Relaxed surfaces of ReMo4Si3 (I4/mcm)

Miller indices refer to the conventional cell with roughly a = 9.6 Å, c = 5.0 Å. A slab's termination, or an adsorbate's site, needn't be the most stable one. Unless it was free, the lattice is the bulk crystal's, which may come from another functional.

A (101) slab (24 Mo, 6 Re and 18 Si atoms), relaxed in r2SCAN:
48
Lattice="7.2137 0 0 0.8334 7.1654 0 0 0 27.002" pbc="T T F"
Mo 1.404 4.238 7.634
Si 5.554 0.65 7.804
Si 2.046 1.764 7.858
Re 6.242 5.348 7.983
Mo 4.308 2.926 8.141
Si 3.681 5.381 8.075
Mo 1.514 6.786 8.375
Mo 6.935 2.595 8.787
Mo 3.517 0.289 9.467
Si 7.761 4.816 9.955
Mo 2.565 3.326 10.125
Re 5.234 4.74 10.124
Si 1.252 1.137 10.235
Mo 6.078 0.029 10.396
Si 4.848 2.213 10.572
Mo 2.585 5.833 11.018
Mo 7.086 2.781 11.664
Si 4.853 6.454 12.008
Mo 2.773 1.455 12.299
Si 0.415 0.371 12.412
Re 4.433 3.952 12.39
Mo 7.085 5.326 12.543
Si 1.9 3.824 12.783
Mo 5.278 1.157 13.18
Mo 2.769 6.008 13.822
Si 6.147 3.342 14.219
Mo 0.962 1.839 14.459
Re 3.614 3.213 14.612
Si 7.632 6.795 14.59
Mo 5.275 5.711 14.703
Si 3.194 0.711 14.994
Mo 0.962 4.384 15.338
Mo 5.463 1.332 15.984
Si 3.199 4.952 16.43
Mo 1.969 7.137 16.606
Si 6.795 6.028 16.767
Re 2.813 2.425 16.878
Mo 5.482 3.84 16.877
Si 0.286 2.35 17.047
Mo 4.53 6.876 17.535
Mo 1.113 4.571 18.215
Mo 6.533 0.379 18.627
Si 4.366 1.785 18.927
Mo 3.739 4.239 18.861
Re 1.805 1.817 19.019
Si 6.001 5.401 19.144
Si 2.494 6.515 19.198
Mo 6.644 2.928 19.368

A (110) slab (32 Mo, 8 Re and 24 Si atoms), relaxed in r2SCAN:
64
Lattice="7.2137 0 0 -3.3334 9.2235 0 0 0 28.1486" pbc="T T F"
Si 6.743 1.173 7.353
Si 5.912 3.434 7.35
Si 3.152 1.173 8.298
Si 1.596 5.757 8.295
Mo 1.096 3.017 8.399
Mo 3.605 3.867 8.42
Mo 1.946 8.557 8.432
Mo -0.39 7.665 8.501
Mo 0.947 0.32 9.305
Mo -0.722 4.987 9.288
Mo 5.386 1.949 9.372
Mo 3.802 6.584 9.365
Re 3.611 0.022 10.706
Re 2.784 2.295 10.69
Si 0.23 2.687 10.684
Si 4.463 4.255 10.686
Re 1.918 4.628 10.686
Re 1.105 6.899 10.699
Si -1.424 7.321 10.703
Si 2.824 8.815 10.714
Mo 0.935 0.342 12.005
Mo 5.463 1.978 12.047
Mo -0.746 4.947 11.984
Mo 3.777 6.579 11.99
Si 3.189 1.17 12.941
Si 1.52 5.747 12.935
Mo 1.085 3.002 13.074
Mo 3.622 3.921 13.073
Mo -0.577 7.612 13.084
Mo 1.965 8.522 13.094
Si 6.798 1.146 14.078
Si -1.251 3.466 14.071
Si -2.084 5.764 14.071
Si -2.916 8.071 14.077
Mo 1.925 0.691 15.075
Mo 4.462 1.61 15.075
Mo 0.248 5.313 15.054
Mo 2.79 6.223 15.065
Si 2.358 3.441 15.208
Si 0.694 8.088 15.213
Mo 0.084 2.634 16.102
Mo 4.612 4.27 16.144
Mo -1.563 7.257 16.158
Mo 2.959 8.888 16.164
Re 1.936 4.589 17.443
Si -0.61 5.02 17.434
Si 3.637 6.514 17.446
Re 1.108 6.937 17.45
Si 1.084 0.357 17.463
Si 5.317 1.925 17.464
Re 2.763 2.317 17.459
Re 0.296 9.207 17.463
Mo 0.161 2.662 18.777
Mo 4.6 4.291 18.843
Mo -1.589 7.252 18.783
Mo 2.936 8.848 18.861
Mo 2.604 6.17 19.647
Mo 1.942 0.745 19.729
Mo 4.451 1.595 19.749
Mo 0.268 5.278 19.717
Si 2.395 3.439 19.851
Si 0.618 8.078 19.854
Si -0.365 1.178 20.798
Si -1.196 3.438 20.796

A (100) slab (24 Mo, 6 Re and 18 Si atoms), relaxed in r2SCAN:
48
Lattice="4.9037 0 0 0 9.5944 0 0 0 29.4757" pbc="T T F"
Mo 2.452 0.748 7.702
Mo 0 8.846 7.702
Si 0 1.735 8.233
Si 2.452 7.859 8.233
Mo 2.452 2.584 9.307
Mo 0 7.01 9.307
Si 1.226 4.797 9.712
Si 3.678 4.797 9.712
Re 1.226 0 9.978
Re 3.678 0 9.978
Mo 0 2.66 10.661
Mo 2.452 6.935 10.661
Si 2.452 1.589 11.591
Si 0 8.005 11.591
Mo 2.452 4.105 12.022
Mo 0 5.489 12.022
Mo 0 0.792 12.593
Mo 2.452 8.803 12.593
Si 0 3.227 13.146
Si 2.452 6.368 13.146
Mo 2.452 2.162 13.99
Mo 0 7.432 13.99
Si 1.226 0 14.738
Si 3.678 0 14.738
Re 1.226 4.797 14.738
Re 3.678 4.797 14.738
Mo 0 2.162 15.485
Mo 2.452 7.432 15.485
Si 2.452 3.227 16.33
Si 0 6.368 16.33
Mo 2.452 0.792 16.883
Mo 0 8.803 16.883
Mo 0 4.105 17.453
Mo 2.452 5.489 17.453
Si 0 1.589 17.885
Si 2.452 8.005 17.885
Mo 2.452 2.66 18.815
Mo 0 6.935 18.815
Re 1.226 0 19.497
Re 3.678 0 19.497
Si 1.226 4.797 19.764
Si 3.678 4.797 19.764
Mo 0 2.584 20.168
Mo 2.452 7.01 20.168
Si 2.452 1.735 21.243
Si 0 7.859 21.243
Mo 0 0.748 21.774
Mo 2.452 8.846 21.774

A (211) slab (32 Mo, 8 Re and 24 Si atoms), relaxed in r2SCAN:
64
Lattice="7.2137 0 0 -2.5001 9.6892 0 0 0 27.4758" pbc="T T F"
Si 3.133 4.883 7.369
Mo 0.956 3.567 7.655
Si 5.944 2.266 7.844
Si -1.123 7.214 7.997
Re 3.489 2.123 8.136
Mo 5.408 4.796 8.533
Mo 1.105 6.112 8.609
Mo 0.2 9.361 8.771
Mo 3.616 6.808 9.145
Mo 0.841 1.706 9.291
Mo 5.265 0.291 9.422
Si -2.16 8.876 9.443
Re 2.832 3.922 9.674
Si 0.238 4.29 10.046
Mo 5.441 2.898 10.442
Si 1.54 8.009 10.428
Si 3.178 1.604 10.557
Mo -0.77 6.884 10.616
Si 4.481 5.382 11.044
Si 6.796 0.799 11.322
Re 1.959 5.627 11.307
Mo 3.77 8.017 11.712
Mo -0.596 9.458 11.658
Mo 1.086 2.821 11.928
Mo 4.45 0.448 12.359
Mo -0.737 4.974 12.526
Mo 3.613 3.494 12.561
Si 5.955 2.467 12.925
Re 1.11 7.311 12.911
Si -1.427 7.604 13.212
Si 2.357 1.642 13.74
Si 1.523 4.943 13.735
Mo 3.783 6.141 13.653
Mo 0.098 0.444 13.823
Si 2.808 8.67 14.263
Si 5.139 4.119 14.551
Re 0.27 8.964 14.565
Mo 4.618 1.611 14.95
Mo 0.267 3.091 14.915
Mo -0.569 6.137 15.117
Mo 2.794 3.765 15.547
Mo 1.977 6.817 15.818
Mo 4.824 8.257 15.763
Re 1.921 0.958 16.169
Si 4.298 5.787 16.154
Si 6.613 1.203 16.431
Si 0.703 4.981 16.918
Mo 2.15 9.391 16.86
Mo 5.653 3.688 17.033
Si -0.16 8.266 17.048
Si 3.643 2.295 17.43
Re 1.049 2.664 17.801
Si 3.541 7.398 18.033
Mo -1.384 6.294 18.054
Mo 3.04 4.879 18.185
Mo -2.236 9.467 18.331
Mo 1.18 6.913 18.705
Mo 2.775 0.473 18.866
Mo 5.686 1.789 18.942
Re 0.391 4.462 19.34
Si 2.504 9.061 19.479
Si 5.15 4.319 19.632
Mo 2.925 3.018 19.821
Si 0.747 1.702 20.106

A (001) slab (40 Mo, 10 Re and 30 Si atoms), relaxed in r2SCAN with the first 32 atoms held:
80
Lattice="9.5944 0 0 0 9.5944 0 0 0 25.6133" pbc="T T F"
Mo 2.147 0.744 10.968
Si 6.386 1.589 10.968
Mo 8.85 2.147 10.968
Mo 4.053 2.651 10.968
Si 1.589 3.208 10.968
Mo 6.944 4.053 10.968
Mo 2.651 5.541 10.968
Si 8.006 6.386 10.968
Mo 5.541 6.944 10.968
Mo 0.744 7.448 10.968
Si 3.208 8.006 10.968
Mo 7.448 8.85 10.968
Si 0 0 12.194
Re 4.797 0 12.194
Re 0 4.797 12.194
Si 4.797 4.797 12.194
Mo 7.448 0.744 13.42
Si 3.208 1.589 13.42
Mo 0.744 2.147 13.42
Mo 5.541 2.651 13.42
Si 8.006 3.208 13.42
Mo 2.651 4.053 13.42
Mo 6.944 5.541 13.42
Si 1.589 6.386 13.42
Mo 4.053 6.944 13.42
Mo 8.85 7.448 13.42
Si 6.386 8.006 13.42
Mo 2.147 8.85 13.42
Si 0 0 14.646
Re 4.797 0 14.646
Re 0 4.797 14.646
Si 4.797 4.797 14.646
Si 0 0 7.358
Re 4.797 0 7.435
Re 0 4.797 7.435
Si 4.797 4.797 7.358
Si 3.143 1.654 8.296
Si 7.94 3.143 8.296
Si 1.654 6.451 8.296
Si 6.451 7.94 8.296
Mo 7.432 0.676 8.583
Mo 0.676 2.163 8.583
Mo 5.473 2.635 8.583
Mo 2.635 4.121 8.583
Mo 6.96 5.473 8.583
Mo 4.121 6.96 8.583
Mo 8.918 7.432 8.583
Mo 2.163 8.918 8.583
Re 4.797 0 9.713
Re 0 4.797 9.713
Si 0 0 9.756
Si 4.797 4.797 9.756
Mo 2.157 0.78 15.811
Si 6.34 1.543 15.831
Mo 8.815 2.157 15.811
Mo 4.017 2.641 15.811
Si 1.543 3.254 15.831
Mo 6.954 4.017 15.811
Mo 2.641 5.577 15.811
Si 8.051 6.34 15.831
Mo 5.577 6.954 15.811
Mo 0.78 7.438 15.811
Si 3.254 8.051 15.831
Mo 7.438 8.815 15.811
Si 0 0 17.177
Si 4.797 4.797 17.177
Re 4.797 0 17.311
Re 0 4.797 17.311
Mo 7.405 0.753 18.059
Mo 0.753 2.189 18.059
Mo 5.55 2.608 18.059
Mo 2.608 4.045 18.059
Mo 6.986 5.55 18.059
Mo 4.045 6.986 18.059
Mo 8.842 7.405 18.059
Mo 2.189 8.842 18.059
Si 3.222 1.575 18.372
Si 8.02 3.222 18.372
Si 1.575 6.372 18.372
Si 6.372 8.02 18.372

A (321) slab (40 Mo, 10 Re and 30 Si atoms), relaxed in r2SCAN:
80
Lattice="7.2137 0 0 3.047 13.3774 0 0 0 25.4696" pbc="T T F"
Si 3.115 4.026 7.414
Si 6.044 6.254 7.41
Si 5.004 13.368 7.511
Mo 7.594 8.278 7.713
Re 7.57 12.84 7.804
Mo 1.029 2.583 7.883
Mo 5.669 10.86 7.867
Si 6.033 1.449 8.204
Mo 2.845 9.229 8.247
Mo 8.31 5.453 8.268
Si 5.179 8.359 8.278
Re 3.585 1.607 8.546
Mo 5.436 4.062 8.493
Si 8.054 10.618 8.534
Mo 2.884 12.192 8.477
Mo 3.674 6.284 8.625
Si 8.791 7.698 9.692
Si 4.304 10.364 9.825
Mo 0.892 1.348 9.95
Re 2.809 3.625 9.872
Mo 5.761 12.518 9.886
Mo 6.425 6.697 10.02
Si 7.438 4.024 10.059
Mo 8.381 13.347 10.334
Mo 6.661 9.504 10.372
Mo 5.44 2.706 10.774
Si 4.489 5.319 10.802
Mo 3.833 8.06 10.814
Mo 9.133 10.296 10.847
Re 1.956 5.626 11.034
Si 3.446 12.37 10.96
Si 3.212 1.527 11.114
Si 7.08 11.798 11.902
Si 6.809 0.992 12.175
Mo 1.093 3.072 12.247
Re 8.328 7.669 12.171
Mo 6.497 5.296 12.33
Mo 4.81 10.636 12.307
Si 5.797 8.024 12.373
Mo 1.915 0.086 12.731
Mo 3.632 3.888 12.738
Si 2.797 9.328 13.096
Mo 9.311 12.056 13.14
Mo 4.454 0.903 13.222
Mo 3.784 6.716 13.163
Si 5.951 2.983 13.294
Re 7.48 9.683 13.298
Si 1.514 5.554 13.568
Si 2.336 2.447 14.356
Re 6.638 11.726 14.436
Si 5.148 4.982 14.51
Mo 6.674 7.057 14.622
Mo 7.321 1.268 14.695
Mo 4.761 9.292 14.656
Si 4.105 12.033 14.667
Mo 7.427 4.005 15.136
Mo 1.933 7.848 15.098
Mo 9.383 10.655 15.45
Si 8.369 13.328 15.41
Mo 4.655 2.627 15.52
Re 2.738 0.35 15.597
Mo 2.833 4.834 15.584
Si 4.29 6.988 15.644
Si 7.017 9.654 15.777
Mo 4.92 11.068 16.845
Re 1.962 2.368 16.923
Si 7.754 6.734 16.935
Mo 5.71 5.16 16.992
Mo 3.158 13.291 16.976
Mo 5.749 8.123 17.222
Si 3.415 8.993 17.192
Mo 7.498 11.899 17.202
Si 6.728 2.526 17.266
Mo 4.518 1.392 17.586
Mo 2.925 6.492 17.603
Re 8.238 4.512 17.666
Mo 8.213 9.074 17.757
Si 3.59 3.984 17.959
Si 2.55 11.098 18.059
Si 5.479 13.326 18.056

A (112) slab (40 Mo, 10 Re and 30 Si atoms), relaxed in r2SCAN:
80
Lattice="7.2137 0 0 0 13.5686 0 0 0 27.0258" pbc="T T F"
Mo 3.523 12.545 7.702
Si 1.153 13.544 7.708
Si 4.798 1.23 7.93
Mo 6.091 12.62 8.455
Si 6.815 10.119 8.663
Mo 7.085 1.996 8.8
Mo 6.919 4.587 8.824
Re 4.349 10.33 8.8
Re 4.57 3.487 8.887
Si 2.01 3.43 9.045
Mo 1.695 11.505 9.279
Mo 1.723 8.854 9.452
Mo 2.733 0.995 9.56
Mo 2.684 5.77 9.744
Si 4.067 7.951 9.667
Si 0.335 6.813 9.846
Si 0.45 13.55 10.112
Si 3.991 12.437 10.186
Mo 5.236 5.826 10.507
Mo 5.261 0.989 10.59
Si 6.126 3.372 10.913
Mo 6.208 8.769 10.877
Mo 6.264 11.501 10.933
Re 3.6 3.361 11.128
Re 3.64 10.115 11.148
Mo 0.923 4.722 11.549
Mo 0.95 2.051 11.567
Si 1.067 10.157 11.596
Mo 1.922 7.759 11.926
Mo 1.927 12.554 11.932
Si 3.195 1.13 12.344
Si 3.205 5.611 12.316
Si 6.798 6.775 12.334
Si 6.8 -0.001 12.378
Mo 4.416 7.769 12.836
Mo 4.447 12.548 12.846
Si 5.307 10.154 13.112
Mo 5.438 2.057 13.19
Mo 5.439 4.743 13.181
Re 2.775 3.401 13.516
Re 2.772 10.167 13.51
Mo 0.108 8.826 13.845
Mo 0.109 11.512 13.836
Si 0.24 3.415 13.914
Mo 1.1 1.021 14.179
Mo 1.131 5.8 14.19
Si 5.961 0.001 14.647
Si 5.963 6.794 14.692
Si 2.343 7.958 14.71
Si 2.353 12.438 14.682
Mo 3.62 1.014 15.093
Mo 3.625 5.809 15.1
Si 4.48 3.412 15.43
Mo 4.624 8.847 15.477
Mo 4.597 11.518 15.459
Re 1.907 3.454 15.878
Re 1.947 10.208 15.898
Mo 6.497 2.068 16.093
Mo 6.552 4.799 16.149
Si 6.635 10.196 16.112
Mo 0.286 12.579 16.436
Mo 0.311 7.742 16.519
Si 1.557 1.131 16.84
Si 5.097 0.018 16.914
Si 5.212 6.756 17.18
Mo 2.863 7.798 17.282
Si 1.48 5.617 17.359
Mo 2.815 12.574 17.466
Mo 3.824 4.714 17.573
Mo 3.852 2.064 17.747
Si 3.538 10.139 17.981
Re 0.977 10.081 18.139
Re 1.198 3.238 18.226
Mo 5.842 8.981 18.201
Mo 5.675 11.573 18.226
Si 5.946 3.45 18.362
Mo 6.669 0.948 18.571
Si 0.749 12.338 19.096
Si 4.394 0.024 19.318
Mo 2.024 1.024 19.323

A (411) slab (40 Mo, 10 Re and 30 Si atoms), relaxed in r2SCAN:
80
Lattice="10.0065 0 0 0.995 10.7289 0 0 0 24.3236" pbc="T T F"
Si 7.268 6.04 7.378
Mo 2.867 7.716 7.575
Si 10.32 8.458 7.614
Re 6.871 0.393 7.688
Si 9.083 1.472 7.748
Si 2.758 1.52 7.897
Mo 4.888 5.058 8.002
Mo 5.215 10.053 8.014
Mo 0.717 3.325 8.143
Mo 7.43 3.556 8.087
Si 5.397 7.508 8.095
Mo 7.716 8.517 8.148
Mo 2.063 10.34 8.178
Si 2.228 5.434 8.272
Re 5.19 2.073 8.462
Mo 9.607 6.128 8.646
Mo 9.613 10.237 9.395
Re 3.284 3.388 9.487
Si 3.705 8.802 9.539
Si 5.849 0.062 9.808
Mo 1.37 7.652 9.838
Mo 0.645 1.878 10.01
Si 8.996 4.118 10.021
Mo 7.024 6.128 9.974
Mo 7.587 2.082 10.129
Si 5.686 4.043 10.076
Mo 3.911 6.303 10.158
Mo 3.163 0.517 10.27
Si 8.67 8.057 10.402
Re 1.465 4.696 10.617
Mo 5.974 8.611 10.641
Si 1.903 10.079 10.625
Mo 5.059 2.037 11.462
Re 9.591 5.994 11.606
Si 9.096 0.634 11.655
Si 2.325 2.645 11.809
Mo 7.819 10.199 11.973
Mo 7.082 4.453 12.103
Mo 3.467 8.718 12.098
Mo 3.93 4.586 12.226
Si 5.4 6.648 12.165
Si 1.997 6.656 12.158
Mo 10.321 8.852 12.221
Mo 9.585 3.105 12.35
Si 5.072 10.66 12.514
Si 7.313 1.942 12.669
Re 7.813 7.311 12.717
Mo 1.343 0.539 12.861
Si 5.494 3.225 13.699
Mo 1.423 4.694 13.683
Re 5.932 8.608 13.707
Si 8.734 5.248 13.921
Mo 3.239 2.059 14.054
Mo 8.822 0.494 14.195
Mo 3.486 7.002 14.165
Si 1.711 9.261 14.247
Mo 5.757 0.697 14.313
Mo 10.38 7.176 14.349
Si 8.407 9.186 14.303
Si 0.553 2.513 14.516
Mo 6.027 5.652 14.485
Si 3.692 4.503 14.784
Re 4.113 9.916 14.837
Mo 7.79 3.067 14.928
Mo 7.796 7.176 15.677
Re 1.212 0.502 15.862
Mo 5.334 2.964 16.146
Si 5.169 7.871 16.051
Mo 9.687 4.787 16.175
Si 2 5.797 16.228
Mo 9.974 9.748 16.237
Mo 6.68 9.979 16.181
Mo 2.182 3.252 16.31
Mo 2.509 8.247 16.322
Si 3.644 1.056 16.427
Si 7.326 1.103 16.575
Re 9.538 2.182 16.636
Si 7.084 4.847 16.709
Mo 4.53 5.589 16.749
Si 10.135 7.264 16.945

A (210) slab (40 Mo, 10 Re and 30 Si atoms), relaxed in r2SCAN:
80
Lattice="4.9037 0 0 0 21.4538 0 0 0 24.5826" pbc="T T F"
Si 0 17.172 7.44
Mo 2.452 8.937 7.662
Si 0 7.859 7.829
Mo 2.452 12.555 7.751
Si 0 12.906 7.818
Si 0 0.657 7.865
Mo 2.452 2.067 7.889
Si 1.239 4.281 7.915
Si 3.664 4.281 7.915
Mo 0 19.599 8.073
Mo 0 10.423 8.249
Re 1.209 15.066 8.221
Re 3.694 15.066 8.221
Mo 2.452 6.602 8.386
Mo 2.452 17.622 8.598
Mo 2.452 20.948 8.59
Si 2.452 10.683 9.362
Mo 0 2.567 9.511
Mo 0 5.875 9.538
Mo 2.452 13.151 10.037
Mo 0 17.1 9.987
Re 1.21 8.54 10.133
Re 3.694 8.54 10.133
Si 2.452 1.435 10.205
Mo 2.452 4.015 10.237
Si 1.233 19.306 10.173
Si 3.67 19.306 10.173
Si 2.452 15.737 10.281
Mo 0 0.125 10.462
Mo 0 11.349 10.495
Mo 0 14.462 10.712
Si 2.452 6.427 10.882
Si 0 4.267 11.511
Mo 2.452 17.703 11.77
Mo 2.452 20.903 11.758
Mo 2.452 10.639 11.886
Mo 0 6.708 12.154
Si 0 9.347 12.221
Re 1.212 2.145 12.291
Re 3.692 2.145 12.291
Si 1.213 12.872 12.291
Si 3.69 12.872 12.291
Si 0 16.397 12.361
Mo 0 19.037 12.428
Mo 2.452 15.106 12.696
Mo 2.452 4.842 12.825
Mo 2.452 8.042 12.813
Si 0 0.024 13.072
Si 2.452 19.317 13.7
Mo 0 11.282 13.87
Mo 0 4.166 14.12
Mo 0 14.396 14.087
Mo 2.452 0.275 14.346
Si 2.452 10.008 14.302
Si 2.452 2.855 14.378
Si 1.233 6.439 14.41
Si 3.67 6.439 14.41
Re 1.21 17.205 14.45
Re 3.694 17.205 14.45
Mo 2.452 12.593 14.545
Mo 0 8.644 14.595
Mo 0 19.87 15.044
Mo 0 1.724 15.072
Si 2.452 15.062 15.221
Mo 2.452 4.796 15.993
Mo 2.452 8.122 15.985
Mo 2.452 19.142 16.197
Mo 0 15.321 16.334
Re 1.209 10.679 16.362
Re 3.694 10.679 16.362
Mo 0 6.146 16.509
Si 1.239 0.01 16.667
Si 3.664 0.01 16.667
Mo 2.452 2.223 16.694
Si 0 3.633 16.717
Si 0 12.839 16.764
Mo 2.452 13.19 16.832
Si 0 17.885 16.754
Mo 2.452 16.807 16.92
Si 0 8.573 17.142

A (111) slab (48 Mo, 12 Re and 36 Si atoms), relaxed in r2SCAN with the first 36 atoms held:
96
Lattice="10.7749 0 0 -2.2317 10.5413 0 0 0 25.9218" pbc="T T F"
Si 7.918 0.841 10.683
Si 2.857 7.891 10.683
Mo 7.299 5.448 11.264
Mo 8.996 7.543 11.264
Si 3.973 1.147 11.354
Mo 10.112 1.813 11.473
Mo 2.36 5.543 11.473
Re -0.558 4.818 11.677
Si 4.83 4.818 11.677
Si -1.674 10.089 11.677
Re 3.714 10.089 11.677
Mo 6.05 2.553 11.881
Mo 0.796 9.364 11.881
Si 1.415 3.22 12
Mo 4.934 7.365 12.09
Mo 6.632 9.459 12.09
Si 8.244 3.525 12.67
Si 0.299 7.016 12.67
Mo 1.911 1.082 13.251
Mo 3.609 3.177 13.251
Si 7.128 7.322 13.341
Mo 7.748 1.177 13.46
Mo 2.493 7.988 13.46
Re 4.83 0.452 13.664
Si 10.217 0.452 13.664
Si 3.714 5.723 13.664
Re 9.101 5.723 13.664
Mo 6.183 4.998 13.868
Mo -1.569 8.728 13.868
Si 4.571 9.395 13.987
Mo -0.453 2.998 14.077
Mo 1.244 5.093 14.077
Si 5.686 2.65 14.658
Si 0.625 9.7 14.658
Mo 5.067 7.257 15.238
Mo 6.765 9.352 15.238
Si 4.08 9.792 7.415
Si 6.985 3.077 7.477
Si 0.476 8.341 7.477
Mo 9.384 3.773 7.632
Mo 0.293 5.85 7.632
Re 1.808 2.901 7.715
Mo 1.549 0.083 7.794
Mo 4.511 3.738 7.794
Re 6.202 8.073 7.838
Si 3.659 1.401 7.987
Mo 8.162 0.827 8.069
Mo 2.922 7.655 8.069
Mo 6.954 5.589 8.251
Mo 8.788 7.851 8.251
Si -0.276 1.748 8.446
Si 2.505 5.179 8.446
Mo 5.857 1.333 9.202
Mo 1.949 9.806 9.202
Si 9.253 5.6 9.407
Mo 4.582 6.177 9.453
Mo 7.72 10.05 9.453
Re 0.603 3.878 9.656
Si 5.965 3.878 9.727
Re 4.913 9.117 9.679
Si -0.518 9.173 9.727
Mo 8.419 3.218 9.934
Mo 0.636 6.909 9.934
Mo 1.759 1.194 10.132
Mo 3.468 3.303 10.132
Si 6.81 7.58 10.136
Si 1.716 2.975 15.4
Mo 7.887 3.621 15.411
Mo 0.131 7.345 15.411
Re 3.644 1.413 15.661
Si 9.074 1.369 15.664
Si 2.58 6.651 15.664
Re 7.931 6.671 15.7
Mo 0.818 0.538 15.819
Mo 3.915 4.359 15.819
Si -0.77 4.991 15.931
Mo 6.627 0.741 16.11
Mo 2.688 9.175 16.11
Si 5.998 5.377 16.864
Si 8.797 8.83 16.864
Mo -0.315 2.821 17.142
Mo 1.447 4.995 17.142
Mo 5.552 2.914 17.326
Si 4.857 9.162 17.338
Mo 0.339 9.776 17.326
Re 6.695 7.673 17.621
Re 2.499 2.341 17.723
Mo 8.214 4.732 17.724
Mo -0.888 6.796 17.724
Mo 3.999 6.777 17.669
Mo 7.013 10.496 17.669
Si 7.997 2.219 17.839
Si 1.525 7.529 17.839
Si 4.553 0.676 17.861
Si 0.717 0.862 18.443
Si 3.577 4.391 18.443

A (310) slab (32 Mo, 8 Re and 24 Si atoms), relaxed in r2SCAN with the first 25 atoms held:
64
Lattice="4.9037 0 0 2.4519 15.1701 0 0 0 26.5642" pbc="T T F"
Mo 2.452 3.061 11.211
Si 2.452 0.512 11.481
Si 2.452 5.575 11.461
Mo 2.452 14.408 11.946
Mo 2.452 9.864 12
Si 3.678 12.136 11.973
Si 6.13 12.136 11.973
Si 4.904 3.527 12.485
Si 4.904 8.59 12.466
Mo 4.904 6.041 12.735
Mo 2.452 7.453 13.206
Mo 4.904 13.937 13.358
Re 1.226 1.517 13.49
Re 3.678 1.517 13.49
Mo 2.452 4.267 13.622
Mo 4.904 10.751 13.774
Mo 2.452 12.163 14.245
Si 2.452 9.614 14.515
Si 2.452 14.677 14.495
Mo 4.904 3.796 15.034
Si 1.226 6.068 15.007
Si 3.678 6.068 15.007
Mo 4.904 8.34 14.98
Si 2.452 2.522 15.5
Si 4.904 12.629 15.519
Mo 2.452 11.155 7.532
Re 3.717 13.755 7.681
Re 6.09 13.755 7.681
Mo 4.904 1.116 7.84
Si 4.904 11.571 7.8
Mo 2.452 7.653 7.97
Si 4.904 6.56 8.298
Mo 4.904 9.143 8.34
Si 1.24 3.134 8.734
Si 3.664 3.134 8.734
Mo 2.452 0.818 8.943
Mo 2.452 5.413 8.987
Si 2.452 9.565 9.452
Si 2.452 14.64 9.597
Mo 2.452 12.045 9.688
Mo 4.904 13.492 10.18
Mo 4.904 4.845 10.281
Re 3.691 7.573 10.485
Re 6.116 7.573 10.485
Mo 4.904 10.365 10.496
Mo 4.904 1.747 10.667
Mo 4.904 15.125 15.771
Mo 4.904 1.434 16.256
Mo 2.452 7.878 16.409
Re 3.664 10.621 16.508
Re 6.144 10.621 16.508
Mo 2.452 13.36 16.711
Mo 2.452 4.667 16.86
Mo 4.904 6.117 17.218
Si 4.904 3.549 17.635
Si 4.904 8.577 17.594
Mo 2.452 2.207 17.862
Mo 4.904 12.851 17.959
Si 1.23 0.016 18.119
Si 3.674 0.016 18.119
Si 2.452 6.47 18.576
Mo 2.452 8.974 18.588
Si 2.452 11.625 18.688
Mo 4.904 10.636 18.938

A (301) slab (32 Mo, 8 Re and 24 Si atoms), relaxed in r2SCAN:
64
Lattice="9.5944 0 0 4.7972 8.7817 0 0 0 25.3123" pbc="T T F"
Si 1.544 2.154 7.374
Si 4.821 5.681 7.875
Mo 3.97 1.484 8.07
Mo 2.655 4.387 8.132
Re 9.886 5.433 8.193
Mo 12.267 7.261 8.24
Mo 8.964 1.286 8.359
Si 6.417 0.877 8.525
Si 7.987 3.885 8.537
Mo 5.566 3.485 9.133
Re 9.541 7.71 9.131
Si 4.952 7.761 9.054
Mo 7.096 6.356 9.161
Mo 2.175 0.507 9.334
Mo 10.286 3.218 9.603
Si 3.209 2.959 10.069
Si 11.227 5.965 10.116
Mo 4.099 5.587 10.414
Re 4.849 0.966 10.646
Mo 12.244 8.416 10.583
Si 9.6 0.97 10.692
Mo 7.449 2.47 10.678
Mo 8.825 5.299 10.882
Si 8.007 7.882 11.238
Si 6.377 4.994 11.276
Mo 5.556 7.592 11.735
Mo 2.157 1.63 11.959
Re 4.81 3.06 11.977
Si 9.597 3.075 12.009
Mo 11.753 4.516 12.075
Mo 10.304 7.331 12.177
Si 12.783 7.021 12.626
Si 6.405 1.193 12.686
Mo 8.885 0.883 13.135
Mo 7.436 3.698 13.237
Si 9.592 5.14 13.304
Re 4.785 5.155 13.336
Mo 7.437 6.585 13.353
Mo 4.039 0.623 13.577
Si 3.217 3.22 14.036
Si 1.588 0.333 14.075
Mo 10.364 2.916 14.43
Mo 11.74 5.745 14.635
Si 9.589 7.245 14.62
Re 4.746 7.249 14.666
Mo 11.742 8.58 14.729
Mo 5.495 2.627 14.898
Si 7.962 2.25 15.196
Si 6.385 5.256 15.244
Mo 8.903 4.997 15.709
Mo 7.42 7.707 15.978
Re 9.647 0.505 16.181
Mo 2.499 1.858 16.151
Mo 4.028 4.729 16.179
Si 4.642 0.454 16.259
Si 11.202 4.33 16.776
Si 12.772 7.338 16.787
Mo 10.225 6.929 16.953
Mo 6.922 0.954 17.073
Re 9.303 2.782 17.119
Mo 6.939 3.828 17.18
Mo 5.624 6.731 17.242
Si 4.773 2.534 17.438
Si 8.05 6.061 17.939
